Relaxed structures from a DFT study of a Si vacancy near the interface of SiO2 on Si0.75Ge0.25(001) strained to Si

They can include metastable forms and reference structures, such as a clean host or a free molecule. Learned potentials proposed many of the starting structures, and made any amorphous part.

A periodic cell (Ge20H6O69Si112, charge -4), relaxed in HSE06:
207
Lattice="10.8886 0 0 0 10.8886 0 0.5327 0.1803 30.2467" pbc="T T T"
O 2.808 8.185 0.175
O 8.318 2.708 0.287
Si 4.417 4.119 0.703
Si 1.665 7.089 0.676
Si 3.925 9.299 0.704
Si 1.299 1.283 0.801
Si 7.253 1.562 0.836
Si 7.486 7.386 0.828
Si 9.173 9.113 0.831
Si 9.437 3.755 0.925
Si 2.822 5.402 1.907
Si 8.345 5.527 2.036
Si 0.107 8.189 2.046
Si 5.583 8.185 1.988
Si 5.682 2.759 2.116
Si 2.802 10.891 2.059
Si 8.292 10.851 2.17
Si 10.913 2.555 2.273
Si 4.201 6.776 3.315
Si 4.206 1.387 3.382
Si 1.49 4.058 3.375
Si 7.015 4.144 3.449
Si 9.711 6.8 3.468
Si 1.471 9.51 3.457
Si 6.844 9.538 3.453
Si 9.618 1.216 3.654
Si 2.86 2.735 4.76
Si 8.338 2.777 4.848
Ge 5.54 5.445 4.79
Si 2.826 8.081 4.751
Si 8.295 8.209 4.774
Ge 5.498 10.897 4.848
Ge 0.223 5.461 4.86
Ge 10.961 10.685 5.013
Ge 1.507 1.349 6.202
Ge 6.915 1.445 6.204
Si 4.166 4.088 6.186
Si 9.665 4.131 6.234
Ge 6.978 6.816 6.195
Si 4.111 9.481 6.174
Ge 1.349 7.03 6.39
Si 9.595 9.28 6.438
Si 2.824 5.489 7.511
Si 5.55 8.203 7.53
Si 8.279 10.895 7.531
Si 0.134 2.752 7.564
Si 5.556 2.809 7.578
Si 8.521 5.66 7.643
Si 2.764 10.784 7.611
Si 10.188 7.54 8.223
Si 1.251 9.282 8.72
Si 4.156 1.387 8.826
Si 7.045 4.186 8.819
Si 9.642 1.376 8.902
Si 1.492 4.125 8.907
Si 4.187 6.839 8.89
Si 6.919 9.558 8.899
Ge 10.858 5.605 10.02
Si 8.477 8.16 9.96
Si 2.883 2.768 10.222
Si 8.327 2.803 10.247
Ge 5.615 5.465 10.233
Si 2.785 8.228 10.194
Ge 11.04 10.825 10.214
Ge 5.504 10.938 10.236
Ge 7.093 6.901 11.526
Si 9.585 9.48 11.549
Ge 1.537 1.377 11.614
Ge 6.913 1.441 11.64
Si 4.245 4.089 11.629
Si 9.741 4.135 11.595
Ge 1.485 6.749 11.568
Si 4.143 9.564 11.609
Si 10.949 8.121 12.91
Si 5.601 8.242 12.87
Si 8.249 10.83 12.921
Si 11.044 2.744 12.967
Si 2.922 5.45 12.991
Si 8.368 5.453 12.981
Si 5.546 2.796 13.099
Si 2.861 10.912 13.075
Si 9.64 1.297 14.181
Si 1.417 9.442 14.25
Si 1.569 4.067 14.329
Si 4.296 6.91 14.266
Si 6.876 9.537 14.343
Si 7.004 4.162 14.399
Si 9.652 6.825 14.405
Si 4.184 1.434 14.498
Si 10.895 10.746 15.532
Si 8.383 2.663 15.603
Si 2.823 8.168 15.616
Ge 11.1 5.437 15.721
Si 8.262 8.222 15.728
Ge 5.779 5.751 15.752
Ge 5.588 10.926 15.836
Si 3.018 2.989 15.879
O 1.045 0.83 16.358
Si 10.074 3.644 16.879
Si 4.21 4.624 16.997
Si 1.824 6.585 17.033
Si 3.975 9.607 17.034
Si 9.398 9.756 17.01
Si 7.314 1.181 17.065
Si 0.796 2.04 17.389
O 2.307 2.638 17.39
Ge 6.941 7.178 17.445
O 3.035 5.624 17.597
O 8.379 10.926 17.599
H 3.06 10.508 17.791
H 9.639 4.01 18.244
O 5.027 4.014 18.289
O 6.822 2.041 18.386
O 1.103 7.223 18.368
O 9.969 8.972 18.361
Si 5.349 8.558 18.558
O 11.199 1.352 18.788
Si 6.321 3.429 19.032
Si 10.634 7.688 19.083
O 7.547 4.492 19.161
O 9.6 6.431 19.191
Si 8.01 6.053 19.343
O 5.933 9.849 19.443
O 4.771 7.552 19.756
Si 10.903 1.298 20.349
O 5.821 3.118 20.537
O 11.063 8.173 20.582
O 9.318 1.226 20.741
Si 5.633 10.419 20.916
O 0.677 10.818 20.937
O 4.637 0.799 20.991
O 0.639 2.629 20.995
O 7.772 6.335 20.963
O 3.245 2.977 21.237
Si 4.59 7.691 21.349
Si 4.715 2.36 21.41
Si 10.918 9.458 21.533
O 7.023 10.918 21.556
O 1.604 4.983 21.676
O 3.074 7.273 21.734
Si 8.581 0.258 21.817
Si 1.791 3.364 21.83
O 4.931 9.225 21.772
O 9.335 9.717 21.785
O 5.559 6.722 22.203
Si 7.05 6.137 22.393
Si 2.348 6.103 22.57
O 5.221 2.547 22.942
O 6.985 4.579 22.866
O 0.749 9.187 22.948
O 8.733 0.9 23.285
O 1.582 2.848 23.344
O 3.473 5.279 23.386
O 7.758 6.961 23.603
O 1.342 6.746 23.65
Si 6.203 3.505 23.799
H 2.009 3.287 24.084
Si 0.669 8.124 24.154
O 10.036 7.805 24.517
O 7.211 2.554 24.622
Si 8.095 1.203 24.728
O 5.328 4.327 24.884
Si 3.929 5.119 24.918
Si 8.605 7.245 24.955
O 7.185 10.822 25.196
O 1.411 8.719 25.435
O 2.744 4.232 25.584
O 4.091 6.571 25.579
O 9.336 1.478 25.718
O 8.778 5.856 25.774
O 7.948 8.391 25.9
O 5.439 8.836 25.995
Si 6.878 9.576 26.205
H 2.868 10.635 26.163
O 0.769 2.701 26.414
Si 4.545 7.662 26.692
Si 2.142 9.466 26.674
Si 10.159 2.245 26.88
Si 2.039 3.58 26.897
O 9.354 3.622 27.194
Si 8.987 5.205 27.253
O 3.219 8.387 27.267
O 3.137 2.635 27.591
O 5.301 4.16 27.664
O 1.039 9.95 27.739
O 6.91 10.198 27.694
O 5.389 6.833 27.795
O 1.614 4.782 27.86
O 5.373 1.451 28.009
O 7.595 5.38 28.031
O 10.196 6.014 27.973
O 10.324 1.172 28.071
Si 4.584 2.833 28.297
Si 6.023 5.446 28.374
Si 6.143 0.242 28.799
Si 11.037 10.787 28.822
Si 0.578 5.516 28.876
O 9.958 9.789 29.482
O 1.384 6.719 29.565
H 7.758 7.332 29.629
O 5.086 10.204 29.584
O 7.221 0.95 29.745
O 4.439 3.149 29.859
O 10.903 4.425 29.897
O 1.076 0.431 29.999
O 5.788 5.354 29.96
H 2.41 2.478 30.16

A periodic cell (Ge20H6O69Si112, charge +2), relaxed in HSE06:
207
Lattice="10.8886 0 0 0 10.8886 0 0.5327 0.1803 30.2467" pbc="T T T"
O 2.859 8.179 0.198
O 8.365 2.689 0.304
Si 4.458 4.118 0.634
Si 1.715 7.075 0.623
Si 3.977 9.305 0.643
Si 1.314 1.267 0.719
Si 7.287 1.545 0.795
Si 7.509 7.375 0.777
Si 9.195 9.108 0.768
Si 9.479 3.754 0.875
Si 2.892 5.41 1.889
Si 5.634 8.196 1.945
Si 2.858 0.025 1.978
Si 8.357 5.513 1.986
Si 0.139 8.182 1.97
Si 5.721 2.767 2.068
Si 8.339 10.839 2.143
Si 0.093 2.572 2.222
Si 4.243 1.403 3.321
Si 1.548 4.061 3.324
Si 4.311 6.764 3.293
Si 1.516 9.52 3.336
Si 7.049 4.139 3.417
Si 9.739 6.796 3.374
Si 6.877 9.538 3.421
Si 9.645 1.268 3.583
Si 2.955 8.178 4.624
Si 2.922 2.763 4.712
Si 8.311 8.15 4.699
Ge 5.54 0.031 4.785
Si 8.351 2.783 4.832
Ge 0.163 5.395 4.751
Ge 5.646 5.441 4.821
Ge 0.205 10.77 4.873
Ge 1.57 1.391 6.146
Ge 1.592 6.816 6.072
Si 4.197 9.499 6.131
Ge 6.933 1.437 6.179
Si 4.217 4.097 6.163
Si 9.715 4.1 6.243
Si 9.522 9.483 6.186
Ge 7.096 6.832 6.284
Si 0.318 8.385 7.293
Si 0.153 2.695 7.539
Si 2.875 5.451 7.542
Si 5.554 8.175 7.526
Si 2.908 10.895 7.516
Si 5.586 2.813 7.553
Si 8.281 10.922 7.561
Si 8.539 5.487 7.769
Si 4.197 1.441 8.85
Si 9.632 1.393 8.915
Si 1.457 4.105 8.852
Si 6.999 4.122 8.926
Si 4.196 6.836 8.902
Si 1.511 9.573 8.893
Si 6.887 9.553 8.859
Ge 10.704 5.482 9.993
Si 8.26 2.722 10.304
Si 2.835 2.769 10.263
Ge 5.54 5.427 10.277
Si 2.813 8.182 10.251
Ge 5.476 10.929 10.29
Ge 10.979 10.881 10.277
Si 8.133 8.264 10.351
Ge 1.338 6.788 11.52
Si 9.594 4.105 11.637
Si 9.607 9.487 11.638
Ge 1.508 1.384 11.665
Ge 6.845 1.416 11.715
Si 4.172 4.074 11.677
Ge 6.912 6.793 11.72
Si 4.108 9.563 11.662
Si 11.006 2.762 12.986
Si 2.798 5.443 12.97
Si 10.891 8.092 12.996
Si 5.492 8.259 12.994
Si 8.174 10.82 12.98
Si 8.299 5.418 13.098
Si 2.818 10.906 13.122
Si 5.48 2.792 13.158
Si 9.58 1.317 14.195
Si 4.181 6.878 14.314
Si 1.385 9.428 14.293
Si 1.511 4.069 14.365
Si 6.843 9.517 14.421
Si 4.141 1.411 14.545
Si 6.923 4.135 14.49
Si 9.598 6.799 14.487
Si 10.85 10.765 15.543
Si 8.331 2.646 15.658
Si 2.765 8.157 15.679
Ge 11.049 5.405 15.784
Ge 5.708 5.756 15.8
Si 8.214 8.2 15.795
Si 2.977 2.975 15.911
Ge 5.535 10.911 15.893
O 1.018 0.877 16.286
Si 10.031 3.611 16.937
Si 7.262 1.166 17.125
Si 4.166 4.597 17.053
Si 1.772 6.565 17.097
Si 3.916 9.6 17.086
Si 9.371 9.754 17.054
Si 0.761 2.003 17.427
O 2.262 2.633 17.391
Ge 6.884 7.178 17.497
O 2.985 5.597 17.606
O 8.331 10.906 17.596
H 2.971 10.542 17.74
O 5.001 3.982 18.295
H 9.57 3.999 18.279
O 9.978 8.969 18.347
O 6.777 2.031 18.406
O 1.061 7.212 18.395
Si 5.297 8.576 18.627
O 11.159 1.248 18.757
Si 6.287 3.417 19.088
O 7.515 4.483 19.12
O 9.548 6.444 19.149
Si 10.6 7.689 19.138
Si 7.985 6.024 19.385
O 5.891 9.876 19.437
O 4.746 7.538 19.768
Si 10.903 1.268 20.356
O 5.8 3.127 20.575
O 11.021 8.174 20.611
O 9.319 1.208 20.727
O 0.659 2.635 20.881
Si 5.624 10.427 20.95
O 0.69 10.802 20.941
O 4.635 0.806 21.005
O 7.743 6.318 20.966
O 3.236 2.981 21.254
Si 4.566 7.681 21.385
Si 4.694 2.357 21.463
O 7.035 10.901 21.539
Si 10.926 9.464 21.585
O 1.584 4.985 21.65
O 3.048 7.269 21.732
Si 8.584 0.266 21.836
Si 1.762 3.366 21.801
O 4.926 9.215 21.77
O 9.348 9.731 21.837
O 5.546 6.705 22.205
Si 7.03 6.116 22.419
Si 2.329 6.088 22.57
O 6.98 4.558 22.864
O 5.218 2.534 22.982
O 0.788 9.175 22.971
O 8.72 0.953 23.279
O 1.484 2.83 23.294
O 3.468 5.263 23.366
O 7.748 6.946 23.608
O 1.342 6.722 23.668
Si 6.205 3.501 23.827
H 1.932 3.229 24.043
Si 0.676 8.103 24.169
O 10.033 7.804 24.497
Si 8.094 1.215 24.734
O 7.206 2.563 24.674
O 5.338 4.35 24.897
Si 3.929 5.122 24.895
Si 8.615 7.235 24.943
O 7.2 10.814 25.183
O 1.39 8.681 25.478
O 2.759 4.217 25.569
O 4.079 6.571 25.576
O 9.333 1.464 25.742
O 8.801 5.846 25.774
O 7.956 8.365 25.907
O 5.447 8.843 25.991
H 2.864 10.631 26.135
Si 6.897 9.561 26.168
O 0.787 2.678 26.413
Si 4.551 7.665 26.667
Si 2.163 9.455 26.66
Si 10.172 2.243 26.867
Si 2.061 3.557 26.861
O 9.39 3.623 27.234
Si 9.008 5.202 27.239
O 3.243 8.396 27.287
O 3.155 2.621 27.595
O 5.332 4.156 27.679
O 6.954 10.183 27.678
O 5.4 6.841 27.792
O 1.097 9.951 27.784
O 1.649 4.752 27.859
O 5.417 1.46 28.026
O 10.21 6.015 27.998
O 10.349 1.188 28.098
O 7.631 5.392 28.061
Si 4.603 2.831 28.267
Si 6.051 5.462 28.333
Si 6.193 0.232 28.743
Si 0.616 5.506 28.826
Si 11.043 10.782 28.788
O 9.95 9.771 29.454
O 1.436 6.692 29.564
H 7.766 7.314 29.593
O 5.141 10.2 29.571
O 7.254 0.906 29.761
O 4.444 3.138 29.859
O 10.97 4.446 29.922
H 2.41 2.434 30.045
O 5.812 5.376 29.951
O 0.996 0.373 30.087

A periodic cell (Ge20H6O69Si112), relaxed in HSE06:
207
Lattice="10.8886 0 0 0 10.8886 0 0.5327 0.1803 30.2467" pbc="T T T"
O 2.838 8.18 0.226
O 8.335 2.706 0.32
Si 4.425 4.132 0.685
Si 1.675 7.091 0.665
Si 3.952 9.31 0.695
Si 1.296 1.29 0.781
Si 7.261 1.563 0.835
Si 7.491 7.398 0.837
Si 9.175 9.146 0.841
Si 9.457 3.758 0.918
Si 2.824 5.412 1.917
Si 2.824 0.025 2.029
Si 8.356 5.529 2.03
Si 0.113 8.202 2.03
Si 5.608 8.205 2.011
Si 5.699 2.781 2.107
Si 8.308 10.883 2.212
Si 10.924 2.558 2.283
Si 4.22 6.777 3.316
Si 4.221 1.407 3.352
Si 1.488 4.062 3.379
Si 9.72 6.809 3.445
Si 1.466 9.552 3.407
Si 7.038 4.15 3.451
Si 6.882 9.543 3.487
Si 9.612 1.285 3.703
Si 2.872 2.746 4.737
Si 2.874 8.18 4.689
Ge 5.523 0.04 4.817
Ge 0.142 5.42 4.847
Ge 5.561 5.435 4.777
Si 8.323 8.169 4.802
Si 8.341 2.861 4.944
Ge 0.113 10.723 4.987
Si 4.233 4.039 6.148
Si 4.121 9.545 6.138
Ge 1.481 1.421 6.18
Ge 6.97 1.388 6.213
Ge 1.573 6.828 6.189
Ge 6.924 6.849 6.214
Si 9.622 4.272 6.412
Si 9.658 9.291 6.401
Si 2.939 5.415 7.516
Si 5.48 8.228 7.503
Si 2.824 10.898 7.537
Si 5.575 2.743 7.555
Si 10.988 2.774 7.589
Si 8.321 10.835 7.578
Si 0.181 7.883 7.843
Si 8.256 5.745 7.885
Si 4.19 1.386 8.853
Si 9.636 1.37 8.919
Si 1.539 4.107 8.852
Si 6.923 4.108 8.91
Si 4.204 6.832 8.909
Si 1.511 9.498 8.893
Si 6.903 9.482 8.86
Ge 11.04 5.757 9.912
Si 8.245 7.816 9.89
Si 2.855 2.727 10.253
Si 8.312 2.786 10.257
Ge 5.508 5.397 10.3
Si 2.902 8.237 10.284
Ge 10.971 10.808 10.262
Ge 5.555 10.917 10.251
Si 9.544 9.261 11.406
Si 9.695 4.262 11.466
Ge 1.5 1.351 11.629
Ge 1.537 6.812 11.615
Ge 6.948 6.809 11.628
Ge 6.928 1.42 11.671
Si 4.179 4.022 11.684
Si 4.193 9.606 11.671
Si 8.252 10.715 12.831
Si 11.023 2.821 12.872
Si 10.915 8.092 12.923
Si 5.567 8.245 12.947
Si 2.896 5.415 13.022
Si 8.342 5.439 13
Si 5.533 2.758 13.124
Si 2.845 10.917 13.097
Si 9.624 1.29 14.049
Si 1.396 9.435 14.238
Si 1.526 4.053 14.338
Si 4.266 6.883 14.303
Si 6.986 4.129 14.41
Si 9.632 6.798 14.427
Si 6.9 9.52 14.364
Si 4.17 1.411 14.524
Si 8.371 2.597 15.54
Si 10.874 10.784 15.474
Si 2.787 8.151 15.622
Ge 11.066 5.404 15.742
Ge 5.775 5.729 15.771
Si 8.248 8.191 15.751
Ge 5.576 10.896 15.842
Si 2.99 2.967 15.886
O 1.022 0.861 16.293
Si 10.032 3.593 16.854
Si 4.2 4.592 17.008
Si 1.802 6.56 17.045
Si 3.945 9.592 17.031
Si 9.398 9.755 16.985
Si 7.302 1.163 17.055
Si 0.768 2.014 17.4
O 2.274 2.632 17.377
Ge 6.913 7.177 17.466
O 3.028 5.608 17.563
O 8.365 10.906 17.562
H 3.019 10.541 17.706
H 9.503 3.962 18.178
O 6.835 2.058 18.336
O 5.019 3.985 18.277
O 10.027 8.98 18.289
O 1.096 7.199 18.362
Si 5.311 8.566 18.585
O 11.17 1.294 18.76
Si 6.32 3.419 19.04
O 7.533 4.499 19.129
O 9.576 6.456 19.137
Si 10.633 7.697 19.082
Si 8.005 6.047 19.361
O 5.894 9.87 19.417
O 4.752 7.545 19.751
Si 10.911 1.289 20.349
O 5.838 3.089 20.529
O 11.05 8.188 20.562
O 9.329 1.236 20.741
O 0.676 2.639 20.912
Si 5.625 10.428 20.918
O 0.689 10.815 20.932
O 4.626 0.801 20.992
O 7.775 6.335 20.959
O 3.265 3.009 21.217
Si 4.715 2.36 21.421
Si 4.582 7.686 21.361
Si 10.92 9.464 21.542
O 7.031 10.924 21.513
O 1.599 4.99 21.67
O 3.068 7.272 21.735
Si 8.583 0.265 21.815
Si 1.798 3.372 21.801
O 4.94 9.219 21.758
O 9.336 9.724 21.773
O 5.563 6.713 22.187
Si 7.051 6.131 22.402
Si 2.343 6.101 22.579
O 5.226 2.55 22.945
O 6.988 4.573 22.855
O 0.747 9.174 22.948
O 8.722 0.897 23.285
O 1.566 2.822 23.298
O 3.472 5.275 23.388
O 7.758 6.954 23.608
O 1.347 6.744 23.667
Si 6.209 3.508 23.804
H 1.999 3.237 24.048
Si 0.666 8.12 24.163
O 10.035 7.798 24.528
O 7.216 2.561 24.633
Si 8.095 1.209 24.73
O 5.34 4.336 24.89
Si 3.937 5.122 24.915
Si 8.603 7.244 24.96
O 7.185 10.831 25.211
O 1.395 8.728 25.45
O 2.765 4.227 25.599
O 4.099 6.573 25.586
O 9.337 1.482 25.727
O 8.77 5.859 25.798
O 7.94 8.385 25.908
O 5.431 8.855 26.018
Si 6.88 9.577 26.2
H 2.849 10.65 26.197
O 0.772 2.706 26.428
Si 4.538 7.67 26.691
Si 2.135 9.464 26.681
Si 10.158 2.252 26.877
Si 2.048 3.58 26.894
O 9.358 3.625 27.231
Si 8.981 5.206 27.266
O 3.212 8.386 27.284
O 3.132 2.636 27.628
O 5.304 4.165 27.698
O 6.929 10.196 27.705
O 5.383 6.848 27.814
O 1.042 9.929 27.785
O 1.627 4.78 27.877
O 10.185 6.011 28.017
O 10.329 1.184 28.089
O 5.387 1.462 28.054
O 7.601 5.39 28.08
Si 4.583 2.838 28.306
Si 6.022 5.466 28.372
Si 6.168 0.239 28.79
Si 11.033 10.796 28.816
Si 0.589 5.515 28.868
O 9.944 9.816 29.518
O 1.392 6.716 29.59
H 7.755 7.342 29.647
O 5.118 10.201 29.606
O 7.235 0.922 29.786
O 4.435 3.149 29.888
O 10.947 4.437 29.941
O 1.048 0.427 30.041
O 5.775 5.386 29.979
H 2.397 2.507 30.164

A periodic cell (Ge20H6O69Si112, charge -1, net moment 1 μB), relaxed in HSE06:
207
Lattice="10.8886 0 0 0 10.8886 0 0.5327 0.1803 30.2467" pbc="T T T"
O 2.79 8.197 0.206
O 8.301 2.712 0.308
Si 4.386 4.139 0.689
Si 1.639 7.099 0.659
Si 3.909 9.316 0.697
Si 1.254 1.282 0.776
Si 7.226 1.568 0.82
Si 7.408 7.394 0.847
Si 9.117 9.118 0.807
Si 9.413 3.784 0.896
Si 2.801 5.434 1.925
Si 2.783 0.024 2.032
Si 8.294 5.535 2.023
Si 0.064 8.196 2.017
Si 5.526 8.209 2.043
Si 5.653 2.775 2.094
Si 10.905 2.615 2.243
Si 8.264 10.857 2.159
Si 4.177 1.411 3.357
Si 1.469 4.095 3.384
Si 6.965 4.165 3.437
Si 4.134 6.79 3.393
Si 9.668 6.814 3.437
Si 1.433 9.536 3.407
Si 6.829 9.552 3.471
Si 9.578 1.29 3.588
Si 2.854 2.777 4.745
Ge 5.465 0.028 4.819
Si 8.284 2.796 4.825
Ge 0.09 5.424 4.846
Ge 5.539 5.468 4.82
Si 2.735 8.154 4.812
Si 8.27 8.189 4.78
Ge 0.1 10.815 4.891
Ge 1.511 1.394 6.173
Ge 6.863 1.467 6.171
Si 4.138 4.121 6.189
Si 4.131 9.49 6.175
Si 9.604 4.094 6.268
Ge 7.013 6.791 6.258
Si 9.565 9.505 6.257
Ge 1.292 6.875 6.381
Si 8.25 0.079 7.514
Si 5.559 8.189 7.53
Si 2.83 10.866 7.549
Si 11.01 2.735 7.558
Si 5.509 2.798 7.564
Si 2.81 5.476 7.59
Si 8.467 5.529 7.764
Si 10.645 8.209 7.906
Si 7.008 9.504 8.837
Si 4.201 1.361 8.857
Si 9.636 1.387 8.915
Si 1.481 4.073 8.916
Si 6.976 4.093 8.862
Si 4.205 6.845 8.912
Si 1.442 9.532 8.9
Si 8.727 8.121 9.788
Ge 10.799 5.472 10.078
Ge 5.576 10.867 10.238
Si 2.919 2.752 10.255
Si 8.294 2.751 10.28
Ge 5.628 5.461 10.251
Si 2.825 8.196 10.26
Ge 11.041 10.928 10.306
Ge 7.223 6.873 11.434
Si 9.648 9.443 11.529
Si 4.267 4.087 11.65
Ge 1.445 6.732 11.563
Si 4.2 9.534 11.636
Ge 1.603 1.395 11.679
Ge 6.909 1.394 11.676
Si 9.702 4.051 11.651
Si 5.694 8.202 12.831
Si 10.967 8.105 12.941
Si 8.267 10.775 12.902
Si 11.082 2.724 13.012
Si 2.919 5.432 12.985
Si 8.381 5.438 13
Si 5.555 2.78 13.119
Si 2.913 10.885 13.099
Si 9.659 1.251 14.167
Si 4.351 6.875 14.232
Si 1.463 9.417 14.26
Si 6.916 9.498 14.346
Si 1.593 4.064 14.361
Si 7.014 4.144 14.414
Si 9.667 6.804 14.427
Si 4.211 1.416 14.522
Si 10.929 10.727 15.534
Si 8.41 2.635 15.585
Si 2.883 8.132 15.596
Ge 11.116 5.422 15.744
Ge 5.796 5.73 15.769
Si 8.277 8.194 15.75
Ge 5.624 10.898 15.828
Si 3.04 2.965 15.907
O 1.064 0.845 16.323
Si 10.089 3.618 16.879
Si 4.231 4.602 17.021
Si 1.851 6.574 17.041
Si 4.001 9.59 17.015
Si 9.424 9.741 17.017
Si 7.338 1.17 17.061
Si 0.809 2.014 17.408
O 2.319 2.62 17.398
Ge 6.952 7.164 17.467
O 3.05 5.603 17.592
O 8.407 10.918 17.574
H 3.056 10.513 17.699
H 9.607 3.991 18.221
O 5.059 4.01 18.297
O 1.127 7.237 18.347
O 9.999 8.961 18.346
O 6.841 2.04 18.355
Si 5.351 8.562 18.574
O 11.197 1.298 18.772
Si 6.349 3.413 19.049
Si 10.661 7.684 19.094
O 7.576 4.477 19.152
O 9.623 6.427 19.166
Si 8.043 6.031 19.362
O 5.931 9.858 19.428
O 4.75 7.553 19.735
Si 10.921 1.281 20.353
O 5.856 3.084 20.538
O 11.083 8.171 20.581
O 9.337 1.221 20.742
O 0.672 2.63 20.937
Si 5.639 10.418 20.92
O 0.698 10.807 20.942
O 4.641 0.794 20.991
O 7.797 6.327 20.963
O 3.268 2.996 21.203
Si 4.581 7.684 21.341
Si 4.723 2.354 21.414
Si 10.932 9.453 21.547
O 7.038 10.913 21.536
O 1.605 4.982 21.673
O 3.067 7.271 21.725
Si 8.593 0.252 21.818
Si 1.809 3.363 21.803
O 4.943 9.212 21.757
O 9.346 9.711 21.777
O 5.559 6.699 22.157
Si 7.047 6.129 22.389
Si 2.347 6.101 22.573
O 5.215 2.552 22.944
O 6.984 4.575 22.858
O 0.748 9.175 22.965
O 8.734 0.889 23.289
O 1.596 2.816 23.304
O 3.481 5.28 23.38
O 7.725 6.967 23.604
O 1.355 6.743 23.666
Si 6.2 3.508 23.801
H 2.017 3.247 24.051
Si 0.655 8.108 24.168
O 10.021 7.769 24.507
O 7.21 2.558 24.62
Si 8.085 1.203 24.724
O 5.329 4.331 24.891
Si 3.926 5.118 24.912
Si 8.581 7.244 24.95
O 7.164 10.83 25.194
O 1.356 8.709 25.474
O 2.741 4.226 25.578
O 4.076 6.566 25.589
O 9.314 1.472 25.735
O 8.725 5.856 25.784
O 7.939 8.4 25.898
O 5.423 8.839 25.998
Si 6.862 9.579 26.189
H 2.819 10.641 26.17
O 0.745 2.709 26.415
Si 4.525 7.667 26.688
Si 2.114 9.463 26.685
Si 10.137 2.252 26.88
Si 2.018 3.588 26.878
O 9.336 3.628 27.219
Si 8.955 5.21 27.253
O 3.204 8.394 27.278
O 3.102 2.646 27.607
O 5.283 4.163 27.691
O 6.89 10.206 27.688
O 5.369 6.845 27.807
O 1.042 9.947 27.798
O 1.596 4.793 27.852
O 10.166 6.034 27.971
O 10.313 1.183 28.089
O 5.334 1.461 28.052
O 7.582 5.384 28.077
Si 4.545 2.847 28.305
Si 6.003 5.461 28.374
Si 6.13 0.244 28.784
Si 0.557 5.534 28.843
Si 10.992 10.783 28.825
O 9.896 9.775 29.472
O 1.369 6.723 29.569
O 5.098 10.195 29.605
H 7.646 7.347 29.659
O 7.206 0.945 29.751
O 4.373 3.176 29.877
O 10.881 4.461 29.897
O 5.752 5.38 29.975
O 0.952 0.4 30.091
H 2.369 2.424 30.087
